Relaxed point defects in Zr5Ge2Si (I4/mcm)

Each is one defect in a periodic cell, named by the atoms that it adds and removes. Nearby atoms may have rearranged, and its site needn't be the most stable one. Unless it was free, the lattice is the bulk crystal's, which may come from another functional.

One interstitial O atom (Ge12OSi6Zr30), relaxed in r2SCAN with the lattice free:
49
Lattice="-0.0259 -10.7441 -0.0004 10.7441 0.0258 0.0005 -5.3595 5.3588 8.1469" pbc="T T T"
Zr 8.415 -9.886 0.036
Ge 3.614 -9.038 0.012
Zr 6.189 -7.676 0.032
Ge 8.972 -7.096 0.003
Zr 7.612 -4.5 0.014
Ge 1.698 -3.652 0.003
Zr 4.488 -3.095 0.036
Zr 9.846 -2.266 0.014
Zr 2.278 -0.869 0.032
Ge 7.088 -1.742 0.289
Zr -0.043 -5.381 1.318
Si 5.342 -5.381 1.38
Si -0.018 -0.021 1.38
Zr 5.342 0.004 1.441
Ge 1.703 -7.127 2.471
Zr -0.897 -8.48 2.723
Zr 4.461 -7.651 2.746
Zr 7.637 -6.228 2.728
Zr 3.056 -4.527 2.724
Ge -1.745 -3.679 2.747
Zr 0.83 -2.317 2.728
Zr 2.252 0.859 2.746
Zr 6.204 -3.095 2.764
Ge 3.613 -1.737 2.757
Zr 8.441 -0.858 2.764
Ge 7.083 1.733 2.758
Zr -0.009 -5.415 4.074
Si 5.364 -5.369 4.068
Si -0.029 -0.045 4.068
Zr 5.341 0.004 4.134
Ge -1.847 -7.108 5.453
O 1.134 -6.559 5.453
Zr 3.132 -6.213 5.453
Zr -3.108 -4.541 5.453
Ge 1.684 -3.578 5.453
Zr 4.485 -3.098 5.453
Zr -0.884 -2.317 5.453
Ge 7.079 -1.734 5.454
Zr 2.254 -0.864 5.453
Zr -2.3 0.834 5.453
Ge 3.602 1.743 5.454
Zr 0.814 2.188 5.453
Zr 6.209 3.092 5.454
Zr -0.009 -5.415 6.832
Si 5.364 -5.369 6.839
Si -0.029 -0.045 6.839
Zr 5.341 0.004 6.773
Zr -4.541 -3.121 8.143
Zr -2.304 -0.884 8.143
